Relaxed structures: P21/c La2Si2O7(011) on P-4m2 AlGaAs2(112) [zincblende (110)]

1 cell of La2Si2O7(011) on 2 of AlGaAs2(112), with [100] along [1-10]; the film is strained by +4.2% and +1.4% in the plane and −2.1% along its normal. The learned potential PET-MAD placed the film on the substrate, for up to three pairs of terminations. DFT then relaxed up to 6 Å on each side of the interface, with the rest of the substrate held and the rest of the film rigid, and the same atoms of each slab alone.

The strained slab of P21/c La2Si2O7(011) alone (24 La, 84 O and 24 Si atoms), relaxed in r2SCAN+rVV10:
132
Lattice="5.6511 0 0 0 16.0131 0 0 0 33.6" pbc="T T F"
La 3.166 12.152 6.612
O 1.379 4.228 6.749
O 5.428 12.494 6.821
O 4.245 3.855 7.069
O 2.695 14.192 7.099
O 4.217 7.227 7.343
La 2.623 2.042 7.482
Si 0.066 4.033 7.697
O 1.595 10.764 7.746
O 1.355 7.532 7.863
O 4.435 10.427 7.856
Si 0.106 11.393 7.956
La 2.777 5.608 8.072
O 4.061 0.209 8.219
Si 5.518 7.099 8.291
Si 2.818 15.178 8.367
O 1.528 0.162 8.517
O 0.552 2.78 8.605
O 5.649 5.433 8.627
La 2.891 9.14 9.094
O 3.411 2.54 9.524
O 0.065 11.975 9.503
O 5.01 7.798 9.662
O 2.947 14.244 9.706
La 5.574 1.049 10.065
O 2.707 4.75 10.614
O 2.288 7.305 10.674
O 1.32 9.955 10.79
Si 2.931 3.129 10.937
Si 0.115 11.065 10.851
O 4.355 10.266 11.134
Si 2.894 14.694 11.262
O 1.583 2.472 11.553
Si 2.652 6.052 11.612
O 4.12 15.753 11.609
O 1.509 15.452 11.692
La 0.028 7.982 11.804
O 4.162 2.869 11.968
O 0.535 11.978 12.119
O 3.228 13.423 12.196
O 4.033 6.199 12.457
O 1.411 5.95 12.697
La 2.763 11.107 12.879
La 5.558 14.034 13.007
La 2.842 1.097 13.358
La 5.636 4.023 13.487
O 1.338 9.186 13.669
O 4.366 8.935 13.904
O 5.179 1.708 14.164
O 2.211 3.152 14.248
O 4.236 12.261 14.397
La 2.721 7.154 14.564
O 1.24 15.69 14.673
Si 0.096 9.093 14.774
O 1.191 12.631 14.796
O 4.255 15.406 14.775
Si 5.503 0.434 15.099
O 4.045 4.9 15.18
Si 5.471 11.992 15.429
Si 2.657 4.084 15.488
O 1.407 5.124 15.639
O 0.477 7.774 15.623
O 0.043 10.407 15.724
La 2.784 13.913 16.187
O 5.522 0.855 16.663
O 3.385 7.294 16.727
O 2.853 3.182 16.825
O 4.979 12.753 16.765
La 5.584 6.136 17.3
O 2.674 9.642 17.768
O 2.239 12.274 17.861
O 1.307 14.92 17.852
Si 0.061 15.966 18.001
Si 2.896 8.057 18.063
O 4.322 15.153 18.307
Si 2.868 3.603 18.389
O 4.114 4.648 18.713
O 1.523 7.42 18.696
Si 2.622 10.959 18.715
O 1.479 4.357 18.817
La 5.649 12.9 18.929
O 4.133 7.787 19.093
O 0.505 0.883 19.244
O 3.198 2.328 19.321
O 4.003 11.117 19.582
O 1.381 10.868 19.822
La 2.733 0.012 20.004
La 5.528 2.938 20.131
La 2.812 6.014 20.483
La 5.606 8.941 20.612
O 1.308 14.104 20.794
O 4.336 13.853 21.029
O 5.149 6.626 21.289
O 2.181 8.07 21.373
O 4.206 1.165 21.522
La 2.691 12.072 21.689
O 1.21 4.594 21.798
O 1.161 1.536 21.921
O 4.225 4.31 21.9
Si 0.066 14.01 21.899
Si 5.474 5.351 22.226
O 3.988 9.819 22.341
Si 5.455 0.876 22.53
Si 2.591 8.998 22.629
O 1.36 10.073 22.68
O 0.397 12.644 22.675
O 0.029 15.306 22.849
La 2.819 2.946 23.428
O 5.439 5.77 23.787
O 4.982 1.563 23.908
O 2.67 8.119 23.995
O 3.222 12.186 23.956
La 5.473 10.996 24.33
O 2.699 14.646 24.805
O 2.278 1.281 25.044
O 1.195 3.825 24.983
Si 5.568 4.834 25.126
Si 2.695 13.049 25.208
O 4.32 3.805 25.299
Si 2.657 8.736 25.532
O 4.009 9.664 25.61
O 1.182 9.395 25.746
O 1.159 12.708 25.682
Si 2.689 15.937 25.816
La 0.087 1.905 25.931
O 0.051 5.868 26.356
O 3.776 12.869 26.418
O 4.162 15.991 26.532
O 2.977 7.627 26.661
La 5.259 7.909 26.806
O 1.439 15.751 26.873
La 5.511 14.096 27
